Relaxed structures: Mg2PBr

Biaxial strain was applied to Mg2PBr in the (0001) plane. Positive strain is tensile. Indices refer to the conventional cell of the ordered crystal (P3m1). The atoms and the rest of the lattice relaxed, so that the only stress is the imposed one.

Mg2PBr (P3m1), -1.2% biaxial strain in the (0001) plane, relaxed in PBE (VASP):
{"group": "P3m1", "cell": {"a": 3.939, "c": 6.836}, "sites": [["Br", "1c", "2/3", "1/3", 0.0023], ["Mg", "1b", "1/3", "2/3", 0.2694], ["Mg", "1c", "2/3", "1/3", 0.6178], ["P", "1a", 0, 0, 0.4591]]}

Mg2PBr (P3m1), -2.4% biaxial strain in the (0001) plane, relaxed in PBE (VASP):
{"group": "P3m1", "cell": {"a": 3.891, "c": 6.875}, "sites": [["Br", "1c", "2/3", "1/3", 0.0017], ["Mg", "1b", "1/3", "2/3", 0.2688], ["Mg", "1c", "2/3", "1/3", 0.6193], ["P", "1a", 0, 0, 0.4588]]}

Mg2PBr (P3m1), -3.6% biaxial strain in the (0001) plane, relaxed in PBE (VASP):
{"group": "P3m1", "cell": {"a": 3.843, "c": 6.914}, "sites": [["Br", "1c", "2/3", "1/3", 0.0011], ["Mg", "1b", "1/3", "2/3", 0.2683], ["Mg", "1c", "2/3", "1/3", 0.6208], ["P", "1a", 0, 0, 0.4584]]}

Mg2PBr (P3m1), -3.6% biaxial strain in the (0001) plane, other dimensions held, relaxed in PBE (VASP):
{"group": "P3m1", "cell": {"a": 3.843, "c": 6.798}, "sites": [["Br", "1c", "2/3", "1/3", 0.002], ["Mg", "1b", "1/3", "2/3", 0.2673], ["Mg", "1c", "2/3", "1/3", 0.6207], ["P", "1a", 0, 0, 0.4586]]}
